Relaxed structures from a DFT study of these cases:
- bis(cyclopentadienyl)cobalt adsorbed on a full inhibitor layer of butanethiol (bound by BuSH → C4H9S* + ½ H2; 6.1 per nm²) on bare Cu(111)
- the reaction CoCp2 → Co(C5H5)* + C5H5* (CoCp2 = bis(cyclopentadienyl)cobalt) at a full inhibitor layer of butanethiol (bound by BuSH → C4H9S* + ½ H2; 6.1 per nm²) on bare Cu(111)
- the reaction CoCp2 → C10H9Co* + H* (by C-H scission; CoCp2 = bis(cyclopentadienyl)cobalt) at a full inhibitor layer of butanethiol (bound by BuSH → C4H9S* + ½ H2; 6.1 per nm²) on bare Cu(111)
- the reaction [C4H9S]* + CoCp2 → C5H5* + [C4H9S]Co(C5H5) (CoCp2 = bis(cyclopentadienyl)cobalt) at a full inhibitor layer of butanethiol (bound by BuSH → C4H9S* + ½ H2; 6.1 per nm²) on bare Cu(111)
- bis(cyclopentadienyl)cobalt adsorbed on a full inhibitor layer of butanethiol (bound by BuSH → C4H9S* + ½ H2; 6.1 per nm²), less one molecule per cell, on bare Cu(111)
- the reaction CoCp2 → C10H9Co* + H* (by C-H scission; CoCp2 = bis(cyclopentadienyl)cobalt) at a full inhibitor layer of butanethiol (bound by BuSH → C4H9S* + ½ H2; 6.1 per nm²), less one molecule per cell, on bare Cu(111)
- the reaction [C4H9S]* + CoCp2 → C5H5* + [C4H9S]Co(C5H5) (CoCp2 = bis(cyclopentadienyl)cobalt) at a full inhibitor layer of butanethiol (bound by BuSH → C4H9S* + ½ H2; 6.1 per nm²), less one molecule per cell, on bare Cu(111)
- the reaction CoCp2 → Co(C5H5)* + C5H5* (CoCp2 = bis(cyclopentadienyl)cobalt) at a full inhibitor layer of butanethiol (bound by BuSH → C4H9S* + ½ H2; 6.1 per nm²), less one molecule per cell, on bare Cu(111)

They can include metastable forms and reference structures, such as a clean host or a free molecule. Learned potentials proposed many of the starting structures, and made any amorphous part.

A slab (C42CoCu108H82S8), relaxed in r2SCAN+rVV10 with the first 54 atoms held:
241
Lattice="13.0813 0 0 -6.5407 11.3288 0 0 0 30" pbc="T T F"
Cu 2.907 0 6
Cu 7.267 0 6
Cu 11.628 0 6
Cu 0.727 1.259 6
Cu 5.087 1.259 6
Cu 9.448 1.259 6
Cu -1.454 2.518 6
Cu 2.907 2.518 6
Cu 7.267 2.518 6
Cu 0.727 3.776 6
Cu 5.087 3.776 6
Cu 9.448 3.776 6
Cu -1.454 5.035 6
Cu 2.907 5.035 6
Cu 7.267 5.035 6
Cu -3.634 6.294 6
Cu 0.727 6.294 6
Cu 5.087 6.294 6
Cu -1.454 7.553 6
Cu 2.907 7.553 6
Cu 7.267 7.553 6
Cu -3.634 8.811 6
Cu 0.727 8.811 6
Cu 5.087 8.811 6
Cu -5.814 10.07 6
Cu -1.453 10.07 6
Cu 2.907 10.07 6
Cu 1.454 0 8.056
Cu 5.814 0 8.056
Cu 10.174 0 8.056
Cu -0.727 1.259 8.056
Cu 3.634 1.259 8.056
Cu 7.994 1.259 8.056
Cu 1.454 2.518 8.056
Cu 5.814 2.518 8.056
Cu 10.174 2.518 8.056
Cu -0.727 3.776 8.056
Cu 3.634 3.776 8.056
Cu 7.994 3.776 8.056
Cu -2.907 5.035 8.056
Cu 1.454 5.035 8.056
Cu 5.814 5.035 8.056
Cu -0.727 6.294 8.056
Cu 3.634 6.294 8.056
Cu 7.994 6.294 8.056
Cu -2.907 7.553 8.056
Cu 1.454 7.553 8.056
Cu 5.814 7.553 8.056
Cu -5.087 8.811 8.056
Cu -0.727 8.811 8.056
Cu 3.634 8.811 8.056
Cu -2.907 10.07 8.056
Cu 1.454 10.07 8.056
Cu 5.814 10.07 8.056
Cu 2.166 1.241 10.097
Cu 10.89 1.249 10.122
Cu 6.525 1.255 10.107
Cu -0.007 2.53 10.098
Cu 4.335 2.502 10.091
Cu 8.715 2.511 10.093
Cu 2.16 3.752 10.144
Cu 6.545 3.758 10.115
Cu 10.895 3.773 10.113
Cu 4.353 5.026 10.094
Cu 8.703 5.033 10.101
Cu -2.18 6.283 10.079
Cu 2.174 6.284 10.083
Cu 6.534 6.283 10.095
Cu 0 7.54 10.096
Cu 4.372 7.535 10.107
Cu 8.73 7.534 10.11
Cu -2.202 8.812 10.123
Cu 2.164 8.815 10.114
Cu 6.536 8.802 10.114
Cu -4.369 10.053 10.086
Cu -0.01 10.058 10.092
Cu 4.361 10.068 10.106
Cu -2.179 11.314 10.109
Cu 2.184 11.319 10.113
Cu 6.539 11.312 10.114
Cu -0.004 4.994 10.164
Cu 0.691 1.262 12.133
Cu 5.106 1.264 12.146
Cu -1.459 2.609 12.125
Cu 5.043 3.742 12.08
Cu 9.416 3.772 12.106
Cu 2.914 5.045 12.102
Cu 7.297 5.04 12.15
Cu -3.623 6.3 12.148
Cu 0.745 6.294 12.12
Cu -1.463 7.539 12.081
Cu 2.902 7.526 12.087
Cu 7.279 7.511 12.107
Cu 5.151 8.799 12.135
Cu -3.658 11.295 12.088
Cu 0.698 11.293 12.094
Cu 9.46 1.284 12.155
Cu 2.909 2.496 12.213
Cu 7.25 2.544 12.171
Cu -1.422 5.079 12.179
Cu 5.086 6.296 12.183
Cu -3.631 8.8 12.187
Cu 0.74 8.802 12.177
Cu -5.802 10.113 12.168
Cu -1.481 10.106 12.17
Cu 2.892 10.116 12.154
Cu 5.107 11.299 12.166
Cu 0.711 3.804 12.462
H 1.447 2.407 13.029
S 8.073 1.404 13.942
S 3.798 9.011 13.894
S 3.93 1.323 14.043
S 11.736 1.343 13.954
S 5.979 5.118 13.958
S -2.852 5.2 13.977
S -5.06 8.996 13.985
S -0.668 9.063 13.978
C 1.169 4.806 14.114
H 3.222 3.977 14.464
C 2.56 4.83 14.518
C 0.682 6.093 14.544
H -0.351 6.396 14.517
C 2.931 6.126 14.997
C 1.752 6.919 15.012
H 0.613 2.151 15.142
H 9.671 2.673 15.226
H 0.433 0.385 15.266
C -0.099 1.338 15.313
H 3.919 6.443 15.279
H -3.724 7.048 15.254
H -1.972 7.008 15.349
H 1.68 7.948 15.312
H 1.059 10.122 15.297
H -4.073 10.8 15.268
H 5.873 1.889 15.352
C 8.635 2.382 15.407
H 8.018 3.285 15.423
H 7.554 6.247 15.382
C -2.869 6.385 15.402
H 5.996 7.067 15.4
H -3.159 9.303 15.424
C -4.166 9.725 15.437
H 5.485 9.736 15.428
C -0.023 10.02 15.423
H 4.087 10.825 15.403
H -0.456 11.018 15.358
C 4.803 2.068 15.487
H 4.653 3.148 15.466
C 6.479 6.086 15.455
C 4.393 9.78 15.459
Co 1.599 5.414 16.268
H 9.11 0.666 16.609
H 11.369 0.843 16.645
C -0.848 1.509 16.627
C 8.482 1.563 16.675
H -1.274 2.518 16.651
H 6.642 4.367 16.729
H 9.226 5 16.713
H 5.047 5.07 16.687
C 6.111 5.325 16.717
C -2.953 5.621 16.709
H 4.051 8.018 16.667
H -0.003 8.297 16.708
C 3.832 9.091 16.694
H 2.74 9.182 16.696
C -0.396 9.32 16.719
C -4.912 9.397 16.717
H 7.175 9.852 16.676
H 4.473 0.386 16.789
H 7.454 1.198 16.753
H 3.171 1.544 16.767
C 4.265 1.462 16.77
H -2.11 4.922 16.771
H 7.992 8.318 16.77
H -1.485 9.222 16.766
H -0.189 3.671 17.519
H 2.46 3.194 17.745
C 0.575 4.397 17.714
H -0.572 6.308 17.748
H 0.284 0.164 17.826
H 0.961 1.762 17.774
C 1.971 4.148 17.833
C 0.369 5.798 17.838
C 0.015 1.22 17.85
C 8.837 2.351 17.933
H 9.878 2.684 17.874
H 7.482 6.42 17.936
C -2.969 6.539 17.928
H -3.849 7.181 17.876
H -2.126 7.236 17.89
H 1.19 10.146 17.925
H -4.056 10.954 17.928
C 4.836 2.127 18.018
H 5.929 2.056 18
H 4.619 3.198 17.986
H 8.234 3.266 17.959
C 2.622 5.398 18.045
C 6.438 6.107 17.987
H 5.853 7.035 18.007
H -3.168 9.453 17.967
H 5.481 9.587 17.97
C 4.392 9.681 17.985
C -4.18 9.869 17.97
C 0.099 10.05 17.964
H 4.179 10.753 18.008
H -0.282 11.075 17.953
H 3.682 5.56 18.137
C 1.631 6.416 18.052
H 1.817 7.474 18.136
H 9.171 0.622 19.207
C -0.657 1.532 19.181
C 8.617 1.565 19.219
C -2.966 5.778 19.245
H 11.513 0.947 19.311
C 4.301 1.533 19.314
H -0.934 2.586 19.262
H 6.808 4.4 19.277
H -2.076 5.149 19.336
H 9.243 5.123 19.317
C 6.229 5.327 19.281
H 4.036 7.956 19.263
H 0.056 8.351 19.329
H 8.06 8.402 19.34
C 3.848 9.034 19.251
H 2.768 9.183 19.345
C -0.319 9.375 19.265
C -4.878 9.484 19.269
H 7.217 9.948 19.348
H 4.536 0.468 19.388
H 7.562 1.315 19.358
H 3.212 1.629 19.375
H 5.185 5.051 19.442
H -1.408 9.327 19.351
H 0.006 1.303 20.019
H 8.945 2.131 20.094
H 6.548 5.914 20.146
H -2.984 6.456 20.101
H 4.315 9.459 20.142
H -4.297 9.801 20.138
H 0.057 9.921 20.133
H 4.726 2.032 20.188

A slab (C32Cu108H72S8), relaxed in r2SCAN+rVV10 with the first 54 atoms held:
220
Lattice="13.0813 0 0 -6.5407 11.3288 0 0 0 27.5" pbc="T T F"
Cu 2.907 0 6
Cu 7.267 0 6
Cu 11.628 0 6
Cu 0.727 1.259 6
Cu 5.087 1.259 6
Cu 9.448 1.259 6
Cu -1.454 2.518 6
Cu 2.907 2.518 6
Cu 7.267 2.518 6
Cu 0.727 3.776 6
Cu 5.087 3.776 6
Cu 9.448 3.776 6
Cu -1.454 5.035 6
Cu 2.907 5.035 6
Cu 7.267 5.035 6
Cu -3.634 6.294 6
Cu 0.727 6.294 6
Cu 5.087 6.294 6
Cu -1.454 7.553 6
Cu 2.907 7.553 6
Cu 7.267 7.553 6
Cu -3.634 8.811 6
Cu 0.727 8.811 6
Cu 5.087 8.811 6
Cu -5.814 10.07 6
Cu -1.453 10.07 6
Cu 2.907 10.07 6
Cu 1.454 0 8.055
Cu 5.814 0 8.055
Cu 10.174 0 8.055
Cu -0.727 1.259 8.055
Cu 3.634 1.259 8.055
Cu 7.994 1.259 8.055
Cu 1.454 2.518 8.055
Cu 5.814 2.518 8.055
Cu 10.174 2.518 8.055
Cu -0.727 3.776 8.055
Cu 3.634 3.776 8.055
Cu 7.994 3.776 8.055
Cu -2.907 5.035 8.055
Cu 1.454 5.035 8.055
Cu 5.814 5.035 8.055
Cu -0.727 6.294 8.055
Cu 3.634 6.294 8.055
Cu 7.994 6.294 8.055
Cu -2.907 7.553 8.055
Cu 1.454 7.553 8.055
Cu 5.814 7.553 8.055
Cu -5.087 8.811 8.055
Cu -0.727 8.811 8.055
Cu 3.634 8.811 8.055
Cu -2.907 10.07 8.055
Cu 1.454 10.07 8.055
Cu 5.814 10.07 8.055
Cu 2.166 1.24 10.141
Cu 6.528 1.244 10.135
Cu 10.884 1.242 10.142
Cu -0.013 2.497 10.071
Cu 4.348 2.507 10.091
Cu 8.716 2.526 10.11
Cu 10.884 3.741 10.108
Cu 2.186 3.76 10.111
Cu 6.527 3.751 10.1
Cu -0.023 5.019 10.07
Cu 4.343 5.032 10.089
Cu 8.724 5.025 10.093
Cu -2.195 6.3 10.106
Cu 2.189 6.28 10.122
Cu 6.524 6.303 10.115
Cu -0.007 7.54 10.074
Cu 4.358 7.529 10.103
Cu 8.721 7.518 10.113
Cu -2.19 8.799 10.134
Cu 2.171 8.801 10.126
Cu 6.536 8.801 10.131
Cu -4.354 10.064 10.099
Cu 0.003 10.062 10.1
Cu 4.364 10.065 10.09
Cu -2.18 11.314 10.104
Cu 2.179 11.319 10.09
Cu 6.541 11.309 10.101
Cu 0.716 3.785 12.086
Cu 5.075 3.785 12.108
Cu -1.426 5.017 12.084
Cu 7.27 5.019 12.068
Cu 0.724 6.239 12.086
Cu -3.626 8.777 12.143
Cu 0.728 8.763 12.14
Cu 5.085 8.78 12.131
Cu -5.809 10.116 12.131
Cu -1.45 10.097 12.135
Cu 2.907 10.133 12.114
Cu 0.724 11.257 12.14
Cu 0.722 1.282 12.158
Cu 5.092 1.281 12.158
Cu 9.439 1.284 12.15
Cu 2.878 2.549 12.158
Cu -1.443 2.566 12.159
Cu 7.25 2.591 12.169
Cu 9.465 3.768 12.204
Cu 2.872 4.98 12.215
Cu -3.61 6.271 12.207
Cu 5.125 6.258 12.184
Cu -1.443 7.464 12.161
Cu 2.878 7.474 12.162
Cu 7.268 7.462 12.18
Cu -3.629 11.265 12.17
Cu 5.091 11.266 12.152
S 3.64 1.162 13.934
S 7.899 1.199 13.896
S 12.281 1.23 13.925
S -0.763 8.715 13.911
S 7.922 8.802 13.889
S 3.54 8.855 13.867
S 4.168 5.399 14.047
S 9.557 5.012 14.112
H 5.832 3.63 14.444
H -1.335 4.107 14.645
H -1.365 5.876 14.801
C -1.915 4.955 15.024
H 9.769 0.296 15.122
C 5.191 4.258 15.074
H 5.309 7.848 15.13
H 1.026 0.346 15.224
H 0.848 7.422 15.164
H -3.505 7.672 15.204
H -1.403 11.118 15.228
C 9.039 1.075 15.35
C 0.365 8.387 15.343
C -4.016 8.63 15.333
C 4.695 8.733 15.304
H 1.137 9.158 15.31
H -3.279 9.432 15.253
H 5.337 9.617 15.264
C 4.694 0.772 15.406
C 0.336 1.177 15.388
H 5.501 1.507 15.411
H 9.56 2.036 15.393
H 0.915 2.105 15.373
H 6.659 5.772 15.468
H 4.487 3.608 15.6
C 6.028 5.079 16.039
H 7.667 3.726 16.295
C -2.172 4.811 16.511
H 12.059 0.072 16.625
C 8.262 0.791 16.621
H -1.175 7.627 16.638
H 3.261 7.756 16.558
H 7.531 7.89 16.633
C -0.418 8.419 16.641
C 3.912 8.637 16.598
C -4.803 8.69 16.627
H 1.268 11.122 16.562
H 3.126 0.024 16.665
C 3.873 0.825 16.68
C -0.467 1.016 16.666
H 7.432 1.497 16.705
H 3.307 1.764 16.715
H 11.858 1.807 16.729
H 10.289 3.924 16.689
H 5.359 5.688 16.658
H -0.972 9.362 16.701
H 3.252 9.508 16.69
H -5.367 9.631 16.67
C 6.912 4.208 16.925
H -2.762 5.665 16.863
H -0.291 3.866 16.961
H -0.278 5.602 17.162
C -0.888 4.708 17.326
H 6.306 3.409 17.367
H 8.167 5.828 17.613
H 5.448 7.661 17.746
H 9.952 0.173 17.814
H 1.197 0.287 17.819
H 1.038 7.342 17.809
H -3.363 7.627 17.825
C 4.822 8.556 17.82
H 1.232 9.077 17.849
H -3.15 9.36 17.834
H 5.516 9.404 17.811
C 4.74 0.712 17.93
C 9.133 0.898 17.87
C 0.41 1.041 17.915
H 5.458 1.536 17.937
H 9.608 1.887 17.886
C 0.479 8.283 17.867
C -3.913 8.575 17.861
H -1.199 11.127 17.88
H 0.928 2.006 17.974
C 7.585 5.005 18.032
H 8.263 4.386 18.625
H 6.842 5.434 18.711
C -1.182 4.539 18.81
H -1.77 3.634 18.986
C 4.048 8.537 19.131
C 3.934 0.731 19.222
C 8.342 0.694 19.155
C -0.373 0.796 19.198
H -1.767 5.38 19.191
H -1.048 7.545 19.219
H 3.373 7.678 19.175
H 7.648 7.851 19.227
C -0.303 8.342 19.172
C -4.703 8.661 19.16
H 3.438 9.438 19.242
H -5.252 9.604 19.224
H 1.299 11.052 19.162
H 5.684 11.144 19.185
H 7.571 1.462 19.265
H 11.923 1.543 19.331
H 3.355 1.653 19.307
H -0.835 9.293 19.27
H -3.311 11.225 19.264
H -0.27 4.468 19.406
H 8.989 0.741 20.034
H 0.355 8.237 20.037
H 4.719 8.481 19.99
H -4.047 8.596 20.031
H 4.584 0.662 20.096
H 0.277 0.835 20.074

A slab (C33Cu108H68S7), relaxed in r2SCAN+rVV10 with the first 54 atoms held:
216
Lattice="13.0813 0 0 -6.5407 11.3288 0 0 0 30" pbc="T T F"
Cu 2.907 0 6
Cu 7.267 0 6
Cu 11.628 0 6
Cu 0.727 1.259 6
Cu 5.087 1.259 6
Cu 9.448 1.259 6
Cu -1.454 2.518 6
Cu 2.907 2.518 6
Cu 7.267 2.518 6
Cu 0.727 3.776 6
Cu 5.087 3.776 6
Cu 9.448 3.776 6
Cu -1.454 5.035 6
Cu 2.907 5.035 6
Cu 7.267 5.035 6
Cu -3.634 6.294 6
Cu 0.727 6.294 6
Cu 5.087 6.294 6
Cu -1.454 7.553 6
Cu 2.907 7.553 6
Cu 7.267 7.553 6
Cu -3.634 8.811 6
Cu 0.727 8.811 6
Cu 5.087 8.811 6
Cu -5.814 10.07 6
Cu -1.453 10.07 6
Cu 2.907 10.07 6
Cu 1.454 0 8.056
Cu 5.814 0 8.056
Cu 10.174 0 8.056
Cu -0.727 1.259 8.056
Cu 3.634 1.259 8.056
Cu 7.994 1.259 8.056
Cu 1.454 2.518 8.056
Cu 5.814 2.518 8.056
Cu 10.174 2.518 8.056
Cu -0.727 3.776 8.056
Cu 3.634 3.776 8.056
Cu 7.994 3.776 8.056
Cu -2.907 5.035 8.056
Cu 1.454 5.035 8.056
Cu 5.814 5.035 8.056
Cu -0.727 6.294 8.056
Cu 3.634 6.294 8.056
Cu 7.994 6.294 8.056
Cu -2.907 7.553 8.056
Cu 1.454 7.553 8.056
Cu 5.814 7.553 8.056
Cu -5.087 8.811 8.056
Cu -0.727 8.811 8.056
Cu 3.634 8.811 8.056
Cu -2.907 10.07 8.056
Cu 1.454 10.07 8.056
Cu 5.814 10.07 8.056
Cu 2.17 1.25 10.122
Cu 10.9 1.236 10.118
Cu 6.536 1.252 10.116
Cu 0.001 2.514 10.094
Cu 4.351 2.51 10.067
Cu 8.724 2.523 10.093
Cu 2.17 3.758 10.146
Cu 6.55 3.772 10.113
Cu 10.892 3.757 10.12
Cu 0.02 5.023 10.125
Cu 4.319 5.026 10.095
Cu 8.705 5.015 10.096
Cu -2.191 6.281 10.101
Cu 2.16 6.285 10.139
Cu 6.546 6.284 10.107
Cu -0.003 7.532 10.101
Cu 4.344 7.54 10.07
Cu 8.71 7.535 10.093
Cu -2.197 8.813 10.127
Cu 2.161 8.8 10.134
Cu 6.527 8.804 10.139
Cu -4.368 10.057 10.1
Cu -0.008 10.06 10.092
Cu 4.355 10.057 10.095
Cu -2.176 11.312 10.095
Cu 2.181 11.311 10.084
Cu 6.546 11.304 10.101
Cu 0.741 1.243 12.132
Cu 5.112 1.285 12.12
Cu 9.459 1.27 12.112
Cu -1.461 2.546 12.129
Cu 7.255 2.587 12.142
Cu 5.089 3.803 12.075
Cu -1.416 5.039 12.116
Cu 5.083 6.26 12.082
Cu 9.45 6.264 12.119
Cu -1.491 7.505 12.116
Cu 2.926 7.498 12.14
Cu 5.091 8.753 12.148
Cu 2.898 10.106 12.14
Cu 5.08 11.235 12.128
Cu -3.641 11.274 12.112
Cu 0.722 11.264 12.108
Cu 2.935 2.543 12.154
Cu 0.73 3.741 12.198
Cu 9.509 3.802 12.192
Cu 2.919 5.029 12.216
Cu 7.234 5.071 12.214
Cu 0.722 6.324 12.211
Cu 7.245 7.496 12.155
Cu -3.636 8.77 12.168
Cu 0.718 8.8 12.157
Cu -5.809 10.084 12.184
Cu -1.473 10.119 12.157
S 7.956 1.232 13.843
S 12.354 1.099 13.882
S 3.705 1.276 13.911
S 3.626 8.873 13.92
S -5.071 8.856 13.969
S -0.696 9.011 13.954
S 8.493 4.622 14.053
C 2.253 5.07 14.35
C 1.415 3.911 14.372
C 0.067 4.334 14.416
C 0.053 5.757 14.423
C 1.39 6.211 14.385
H 1.778 2.905 14.492
H -0.789 3.69 14.546
H 1.727 7.224 14.53
H 3.31 5.081 14.594
H -2.974 6.391 14.565
H -0.812 6.383 14.572
H 5.297 2.703 15.045
H 9.825 2.104 15.076
C 9.364 5.826 15.139
H 0.738 10.512 15.172
H 1.201 1.342 15.327
C 9.076 1.345 15.309
C 4.778 1.785 15.333
H 5.43 8.141 15.336
H 5.276 9.903 15.318
H -3.722 10.322 15.321
H 9.576 0.374 15.379
C 0.265 0.791 15.413
H 5.527 0.998 15.437
H -3.112 8.666 15.366
C 4.72 8.968 15.408
C -4.015 9.274 15.44
C 0.308 9.538 15.417
H -6.03 11.058 15.404
H 8.606 6.531 15.481
H 1.126 8.822 15.505
H -2.374 4.335 15.891
C 10.004 5.074 16.292
H 7.832 2.677 16.426
H -0.91 2.212 16.515
H 3.253 2.786 16.475
C -0.514 1.199 16.648
C 8.291 1.691 16.557
C 3.951 1.948 16.594
H 7.465 0.983 16.682
H 3.336 1.052 16.74
H -1.626 6.598 16.721
H 3.301 7.992 16.694
C 3.898 8.912 16.682
C -4.759 9.026 16.741
C -0.517 9.563 16.689
H 7.38 9.581 16.748
H 3.182 9.743 16.691
H -1.24 10.387 16.656
H 11.697 0.544 16.764
H 9.232 4.506 16.823
H 8.04 7.969 16.814
H -1.107 8.644 16.755
C -2.345 5.982 17.271
H 10.012 2.356 17.663
H 5.446 3.053 17.684
H -3.06 6.671 17.734
C 9.166 1.677 17.807
H 1.132 1.915 17.824
C 4.821 2.165 17.828
H 9.602 0.678 17.93
C 0.348 1.155 17.907
H 5.513 1.322 17.925
H -0.87 4.528 17.889
H 5.472 8.138 17.932
H -2.978 8.874 17.935
C 4.766 8.975 17.936
C 0.359 9.673 17.935
H 5.377 9.884 17.905
H -3.671 10.474 17.908
H 0.997 10.56 17.863
H 0.865 0.192 17.958
H 1.041 8.816 17.96
C -3.929 9.41 17.962
C -1.611 5.191 18.345
H -2.306 4.571 18.919
H 7.972 3.063 18.971
H 3.332 3.165 19.049
H -1.089 5.845 19.046
C 8.404 2.063 19.067
C 4.001 2.303 19.103
C -0.453 1.371 19.184
H -0.966 2.336 19.169
C 3.946 8.958 19.219
C -0.447 9.725 19.226
H -1.137 10.573 19.229
H 11.867 0.596 19.306
H 3.381 1.416 19.267
H 7.581 1.369 19.26
H 3.347 8.047 19.29
C -4.644 9.114 19.274
H 7.495 9.663 19.347
H 3.256 9.807 19.254
H 8.202 8.049 19.356
H -1.044 8.817 19.351
H 9.056 2.061 19.943
H 4.641 2.43 19.978
H 0.191 1.349 20.066
H 4.584 9.009 20.103
H -4.029 9.388 20.133
H 0.203 9.819 20.098

A molecule (C9CoH14S, net moment 1 μB), relaxed in r2SCAN+rVV10:
25
C9CoH14S
C 2.069 0.808 2.621
C 1.21 0.12 1.569
C 0.661 -1.215 2.053
C -0.187 -1.954 1.024
S -1.788 -1.122 0.699
H 2.461 1.759 2.26
H 1.49 1.008 3.525
H 2.919 0.184 2.906
H 1.797 -0.045 0.658
H 0.376 0.767 1.284
H 1.497 -1.87 2.328
H 0.072 -1.063 2.964
H -0.437 -2.951 1.388
H 0.352 -2.058 0.081
Co -1.697 0.024 -1.04
C -0.998 -0.315 -2.974
C -2.125 0.575 -3.013
C -1.799 1.723 -2.266
C -0.475 1.547 -1.746
C 0.029 0.303 -2.219
H -0.952 -1.291 -3.432
H -3.068 0.379 -3.501
H -2.447 2.564 -2.073
H 0.047 2.241 -1.104
H 0.995 -0.119 -1.991

A molecule (C9CoH14S, net moment 3 μB), relaxed in r2SCAN+rVV10:
25
C9CoH14S
C 2.261 0.142 2.698
C 1.284 -0.232 1.592
C 0.517 -1.51 1.9
C -0.5 -1.899 0.836
S -1.958 -0.783 0.804
H 2.813 1.052 2.456
H 1.734 0.313 3.639
H 2.989 -0.654 2.868
H 1.826 -0.364 0.648
H 0.572 0.582 1.429
H 1.229 -2.339 2.008
H 0.008 -1.41 2.864
H -0.896 -2.895 1.038
H -0.042 -1.913 -0.154
Co -1.82 0.523 -0.862
C -0.668 0.038 -2.736
C -1.904 0.666 -3.028
C -1.895 1.957 -2.423
C -0.644 2.114 -1.757
C 0.107 0.929 -1.954
H -0.385 -0.962 -3.026
H -2.711 0.241 -3.605
H -2.678 2.697 -2.49
H -0.324 2.982 -1.201
H 1.085 0.727 -1.545
